Relaxed surfaces of V2W2O11 (P-1)

Miller indices refer to the conventional cell with roughly a = 5.4 Å, b = 13.3 Å, c = 5.4 Å, alpha = 95.4°, beta = 93.9°, gamma = 95.4°. A slab's termination, or an adsorbate's site, needn't be the most stable one. Unless it was free, the lattice is the bulk crystal's, which may come from another functional.

A (10-1) slab (66 O, 12 V and 12 W atoms), relaxed in r2SCAN+rVV10:
90
Lattice="7.3457 0 0 -1.8364 13.2382 0 0 0 26.6574" pbc="T T F"
O 0.918 1.16 7.186
O 4.591 1.163 7.186
O 1.241 8.422 7.29
O 4.27 8.421 7.289
V 0.917 1.166 8.744
V 4.592 1.167 8.745
W 0.966 8.498 8.948
W 4.545 8.497 8.947
O -0.918 8.469 8.998
O 2.754 0.767 9.144
O 6.428 0.757 9.14
O 0.902 2.924 9.135
O 4.608 2.924 9.138
O 2.754 4.702 9.076
O 0.928 10.408 9.166
O 4.582 10.407 9.166
O -0.917 12.453 9.233
O 2.754 12.457 9.232
O 0.91 6.538 9.263
O 4.6 6.538 9.263
O 6.427 4.696 9.529
O 2.755 8.463 9.591
W 0.963 4.741 9.694
W 4.543 4.741 9.694
V 0.919 12.104 9.674
V 4.591 12.102 9.674
O 0.917 1.213 11.341
O 4.592 1.215 11.342
O 0.611 8.464 11.278
O 4.901 8.465 11.278
O 0.922 12.072 11.25
O 4.587 12.072 11.25
O 1.199 4.703 11.397
O 4.307 4.704 11.398
V 0.919 1.154 12.921
V 4.59 1.156 12.922
W 0.878 8.483 12.982
O 2.755 8.489 12.99
W 4.636 8.486 12.983
O 6.426 4.721 13.081
O 2.753 0.772 13.299
O 6.428 0.777 13.302
O 0.912 6.614 13.328
O 4.596 6.615 13.329
O 0.925 10.358 13.281
O 4.583 10.359 13.282
O 0.925 2.87 13.375
O 4.583 2.871 13.376
O -0.92 12.452 13.355
O 2.755 12.457 13.359
O -0.918 8.508 13.576
W 0.872 4.743 13.675
O 2.753 4.739 13.668
W 4.63 4.746 13.676
V 0.918 12.072 13.736
V 4.589 12.075 13.737
O 1.201 8.525 15.26
O 4.309 8.526 15.26
O 0.916 12.014 15.315
O 4.591 12.015 15.316
O 0.921 1.157 15.407
O 4.586 1.157 15.407
O 0.607 4.764 15.379
O 4.897 4.765 15.38
V 0.917 1.127 16.984
V 4.589 1.125 16.984
W 0.965 8.488 16.963
W 4.545 8.487 16.964
O 2.753 4.765 17.066
O -0.919 8.533 17.129
O 2.754 0.771 17.425
O 6.425 0.776 17.424
O 0.908 6.691 17.394
O 4.598 6.69 17.394
O 0.926 2.822 17.492
O 4.58 2.821 17.491
O 0.9 10.305 17.52
O 4.606 10.305 17.522
O -0.92 12.472 17.517
O 2.754 12.462 17.513
O 2.754 8.526 17.582
W 0.963 4.732 17.71
W 4.542 4.73 17.709
O 6.426 4.76 17.659
V 0.916 12.062 17.913
V 4.591 12.063 17.913
O 1.238 4.808 19.368
O 4.267 4.807 19.368
O 0.917 12.066 19.471
O 4.59 12.069 19.471

A (100) slab (44 O, 8 V and 8 W atoms), relaxed in r2SCAN+rVV10:
60
Lattice="5.3959 0 0 -1.2443 13.3069 0 0 0 26.5425" pbc="T T F"
O 4.394 4.99 7.712
O 2.595 1.435 7.842
O 0.518 8.29 7.882
O 0.589 2.955 8.593
V 1.374 1.283 8.813
O -0.077 12.723 8.78
W -0.156 4.567 9.116
O 0.719 6.162 9.49
W 0.678 8.129 9.562
O 0.448 10.079 9.841
O 4.708 1.164 10.085
O 2.348 8.253 10.155
V 0.382 11.769 10.167
O 3.92 4.404 10.307
O 2.033 1.272 10.387
O 1.28 3.993 10.949
O -0.692 7.89 10.878
O 1.931 12.292 11.034
V 3.63 1.008 11.244
O -0.805 11.933 11.234
O 2.737 6.162 11.813
W 2.675 4.295 11.925
O 3.463 2.579 11.997
W 3.266 7.988 12.046
O 3.228 9.873 12.173
V 2.908 11.614 12.576
O 4.452 0.29 12.705
O 1.688 0.766 12.999
O 1.493 8.058 12.973
O 4.549 4.569 13.066
O 4.208 7.646 13.477
O 1.672 11.449 13.543
O 1.868 4.157 13.569
O -1.091 11.925 13.837
V 0.452 0.601 13.966
O 0.133 2.341 14.369
W 0.095 4.226 14.496
O -0.102 9.636 14.546
W 0.685 7.92 14.618
O 0.623 6.053 14.73
O 4.165 0.282 15.309
V -0.269 11.207 15.299
O 0.185 13.229 15.509
O 2.081 8.222 15.593
O 4.052 4.325 15.664
O -0.559 7.81 16.236
O 1.328 10.943 16.156
V 2.978 0.446 16.375
O 1.013 3.961 16.388
O 4.048 11.051 16.458
O 2.912 2.136 16.701
W 2.683 4.085 16.98
O 2.641 6.053 17.053
W 3.517 7.647 17.427
V 1.987 10.932 17.729
O 2.194 12.799 17.763
O 2.772 9.26 17.95
O 2.843 3.925 18.661
O 0.766 10.78 18.701
O 4.363 7.225 18.83

A (01-1) slab (66 O, 12 V and 12 W atoms), relaxed in r2SCAN+rVV10:
90
Lattice="5.3955 0 0 1.6513 13.8414 0 0 0 33.3565" pbc="T T F"
O 2.155 1.831 7.684
O 2.197 4.313 8.941
O 3.031 9.583 8.893
V 2.288 2.449 9.116
O 5.891 9.578 9.718
O 3.75 1.88 9.845
O 2.082 7.24 9.976
O 0.955 1.908 10.128
W 1.864 5.507 10.295
W 2.092 9.354 10.282
O 6.536 13.47 10.705
O 5.627 5.189 10.849
V 4.986 1.28 11.076
O 2.343 11.098 11.155
O 2.944 4.971 11.559
O 3.568 8.795 11.697
O 4.738 2.957 12.025
V 2.023 12.48 12.135
O 6.254 8.637 12.174
O 3.33 0.884 12.388
O 0.663 0.623 12.482
W 4.656 4.614 12.756
O 4.624 6.531 12.79
W 4.728 8.388 12.972
O 6.218 12.079 13.091
O 3.528 12.528 13.236
O 0.881 4.521 13.518
V 2.241 0.643 13.557
O 4.629 10.079 13.904
O 3.585 4.351 14.114
O 2.003 2.231 14.225
O 2.909 7.939 14.255
V 4.509 11.654 14.645
O 5.649 7.855 14.765
O 4.865 13.669 14.912
O 0.491 0.194 15.16
W 1.767 3.881 15.217
O 1.818 5.721 15.593
W 1.823 7.633 15.582
O 3.364 11.425 15.713
O 6.03 11.729 15.79
O 5.631 3.482 15.97
V 6.342 13.666 16.136
O 1.852 9.356 16.382
O 2.865 3.356 16.508
O 3.39 7.342 16.848
O 4.403 1.343 16.974
V 1.565 10.874 17.22
O 6.02 7.217 17.387
O 1.877 12.811 17.567
O 4.543 13.115 17.643
W 4.433 3.066 17.774
O 4.438 4.978 17.764
W 4.488 6.818 18.14
O 5.765 10.504 18.196
O 3.042 10.871 18.445
O 0.607 2.844 18.592
V 3.398 12.886 18.712
O 3.346 2.76 19.101
O 4.253 8.468 19.132
O 2.671 6.348 19.243
O 1.627 0.62 19.453
O 5.375 6.178 19.838
V 4.015 10.056 19.799
O 4.379 12.012 20.12
O 1.689 12.461 20.266
W 1.528 2.31 20.385
O 1.631 4.168 20.567
W 1.6 6.085 20.601
O 5.593 10.075 20.874
O 2.926 9.815 20.968
O 5.397 2.062 21.182
V 5.884 12.06 21.221
O 1.518 7.742 21.332
O 2.688 1.904 21.659
O 3.312 5.728 21.798
O 5.565 13.442 22.201
V 1.27 9.419 22.281
O 6.024 5.51 22.508
O 1.371 11.07 22.651
W 4.164 1.345 23.074
W 4.392 5.192 23.061
O 5.301 8.791 23.229
O 4.174 3.458 23.381
O 2.506 8.819 23.512
O 0.365 1.12 23.638
V 3.968 8.25 24.241
O 4.059 6.386 24.416
O 3.225 1.116 24.464
O 4.101 8.868 25.672

A (110) slab (66 O, 12 V and 12 W atoms), relaxed in r2SCAN+rVV10 with the first 58 atoms held:
90
Lattice="5.3959 0 0 -0.8488 14.8514 0 0 0 32.7024" pbc="T T F"
O 2.255 12.612 11.812
W 0.388 3.855 12.055
O 3.539 10.138 12.07
O 1.877 7.981 12.166
V 2.562 14.473 12.442
O 4.559 7.758 12.57
O 0.664 5.582 12.784
O 4.33 3.435 12.917
V 3.242 11.569 13.067
O 1.62 3.163 13.293
W 0.815 7.364 13.402
O 3.153 1.04 13.466
O 3.545 13.422 13.691
O 0.824 13.759 13.886
O 2.083 11.066 14.02
O -0.638 11.402 14.215
O 0.604 8.933 14.44
W 2.941 2.609 14.504
O 2.137 6.811 14.613
V -0.335 13.256 14.839
O 4.823 6.538 14.989
O 3.093 4.392 15.122
O 4.593 2.215 15.336
V 0.346 10.351 15.464
O 1.879 1.992 15.739
O -0.632 14.687 15.836
W 3.368 6.118 15.851
O 0.652 12.212 16.094
O 3.326 12.534 16.284
O 4.582 9.852 16.419
O 1.86 10.173 16.608
W -0.008 1.416 16.851
O 3.144 7.699 16.867
O 1.481 5.542 16.963
V 2.166 12.034 17.238
O 4.164 5.319 17.367
O 0.268 3.143 17.58
O 3.934 0.996 17.713
V 2.847 9.13 17.863
O 1.224 0.724 18.089
W 0.42 4.925 18.199
O 1.908 13.453 18.263
O 3.15 10.983 18.487
O 0.429 11.32 18.682
O 1.687 8.627 18.817
O 4.362 8.963 19.011
O 0.208 6.494 19.236
W 2.546 0.17 19.3
O 1.741 4.372 19.41
V 4.666 10.817 19.636
O 4.427 4.099 19.785
O 2.697 1.953 19.919
O 3.349 14.628 20.132
V -0.05 7.912 20.261
O 0.635 14.404 20.536
W 2.973 3.679 20.648
O 4.369 12.248 20.632
O 0.257 9.773 20.891
O 0.727 9.618 7.517
O 4.821 1.485 9.056
W 0.989 9.868 9.17
O 1.106 11.636 9.448
O 0.119 14.149 9.479
O 2.585 9.207 9.637
V 0.336 0.887 10.185
O -0.253 8.975 10.165
O 3.389 6.812 10.378
O 0.015 4.556 10.523
V 0.751 13.011 10.691
O 0.991 2.221 11.071
W 3.592 8.329 11.12
O 4.596 0.175 11.402
O -0.478 12.42 11.498
O 1.134 14.677 11.502
O 1.378 7.708 21.2
O 2.99 9.966 21.204
O 4.161 7.36 21.3
O 2.37 5.313 21.631
W 4.316 14.057 21.583
V 1.761 9.375 22.011
O 3.346 2.979 22.179
O -0.028 0.722 22.325
V 3.025 6.648 22.518
O 2.765 13.41 22.538
O -0.073 13.178 23.065
O 2.393 8.237 23.224
O 1.406 10.75 23.254
W 1.522 12.518 23.532
O 3.935 6.05 23.647
O 1.785 12.767 25.185

A (10-1) slab (110 O, 20 V and 20 W atoms), relaxed in r2SCAN+rVV10 with the first 50 atoms held:
150
Lattice="7.3457 0 0 -1.8364 13.2382 0 0 0 34.5627" pbc="T T F"
W 0.876 4.745 13.617
W 4.627 4.744 13.617
O -0.917 8.458 13.624
O 2.752 4.689 13.679
V 0.917 12.081 13.716
V 4.591 12.08 13.716
O 0.919 1.159 15.311
O 4.589 1.164 15.31
O 0.588 4.761 15.335
O 4.916 4.753 15.335
O 1.246 8.466 15.275
O 4.265 8.473 15.275
O 0.916 12.068 15.299
O 4.591 12.062 15.3
V 0.918 1.145 16.894
V 4.59 1.146 16.894
O -0.918 8.537 16.931
O 2.752 4.769 16.986
W 0.959 8.481 16.993
W 4.554 8.482 16.993
O 2.753 0.774 17.255
O 6.427 0.785 17.254
O 0.941 2.874 17.268
O 4.563 2.874 17.275
O 0.869 6.612 17.285
O 4.639 6.612 17.278
O 0.944 10.35 17.288
O 4.567 10.35 17.295
O -0.92 12.439 17.309
O 2.755 12.449 17.307
W 0.953 4.742 17.57
W 4.548 4.743 17.569
O 6.425 4.687 17.632
O 2.755 8.455 17.577
V 0.918 12.077 17.669
V 4.589 12.079 17.669
O 0.592 8.47 19.228
O 4.919 8.463 19.228
O 0.916 1.162 19.263
O 4.591 1.156 19.263
O 1.243 4.751 19.287
O 4.261 4.758 19.287
O 0.918 12.06 19.252
O 4.588 12.065 19.252
V 0.916 1.144 20.846
V 4.591 1.143 20.846
O 6.424 4.766 20.939
W 0.881 8.48 20.946
O 2.755 8.535 20.884
W 4.631 8.479 20.946
O 0.92 1.14 7.194
O 4.594 1.144 7.194
O 1.245 8.415 7.325
O 4.269 8.414 7.323
V 0.919 1.159 8.752
V 4.594 1.159 8.752
O -0.916 8.472 9.028
W 0.967 8.498 8.983
W 4.547 8.496 8.981
O 2.755 0.761 9.149
O 6.43 0.752 9.147
O 0.907 2.925 9.119
O 4.609 2.925 9.124
O 2.757 4.71 9.055
O 0.934 10.408 9.179
O 4.579 10.407 9.177
O -0.915 12.445 9.244
O 2.755 12.452 9.243
O 0.903 6.535 9.285
O 4.612 6.534 9.282
O 6.43 4.686 9.556
O 2.757 8.455 9.627
W 0.97 4.736 9.689
W 4.542 4.736 9.689
V 0.921 12.101 9.686
V 4.592 12.098 9.685
O 0.918 1.204 11.305
O 4.59 1.2 11.304
O 0.602 8.485 11.318
O 4.911 8.481 11.319
O 0.924 12.056 11.263
O 4.588 12.054 11.262
O 1.234 4.689 11.39
O 4.276 4.693 11.389
V 0.917 1.153 12.888
V 4.591 1.152 12.888
O 6.425 4.751 13.025
W 0.881 8.488 13.026
O 2.756 8.525 12.988
W 4.634 8.487 13.026
O 2.754 0.775 13.255
O 6.426 0.767 13.254
O 0.898 2.869 13.319
O 4.608 2.869 13.314
O 0.958 6.601 13.299
O 4.55 6.601 13.305
O 0.896 10.357 13.327
O 4.613 10.357 13.322
O 2.753 12.441 13.33
O -0.918 12.45 13.328
O 2.754 0.783 21.233
O 6.426 0.774 21.235
O 0.894 2.867 21.24
O 4.611 2.867 21.236
O 0.899 10.355 21.249
O 4.609 10.355 21.244
O 0.958 6.623 21.258
O 4.55 6.623 21.263
O 2.753 12.449 21.307
O -0.918 12.457 21.309
W 0.873 4.737 21.536
W 4.626 4.736 21.537
O -0.918 8.473 21.538
O 2.752 4.699 21.575
V 0.917 12.072 21.675
V 4.59 12.071 21.675
O 0.597 4.743 23.244
O 4.905 4.739 23.245
O 1.231 8.531 23.173
O 4.273 8.535 23.173
O 0.919 1.17 23.3
O 4.584 1.168 23.299
O 0.918 12.024 23.258
O 4.589 12.02 23.258
V 0.915 1.126 24.877
V 4.587 1.123 24.877
O 2.75 4.769 24.936
W 0.965 8.488 24.874
W 4.537 8.488 24.874
O -0.923 8.538 25.007
O 2.752 0.772 25.32
O 6.423 0.779 25.319
O 0.895 6.69 25.281
O 4.604 6.689 25.278
O 0.928 2.817 25.386
O 4.573 2.816 25.384
O 0.899 10.299 25.439
O 4.601 10.299 25.444
O -0.923 12.472 25.416
O 2.752 12.463 25.414
O 6.423 4.752 25.534
O 2.75 8.514 25.507
W 0.961 4.728 25.582
W 4.54 4.726 25.58
V 0.913 12.065 25.81
V 4.589 12.065 25.811
O 1.238 4.81 27.24
O 4.262 4.809 27.238
O 0.914 12.08 27.369
O 4.588 12.084 27.369
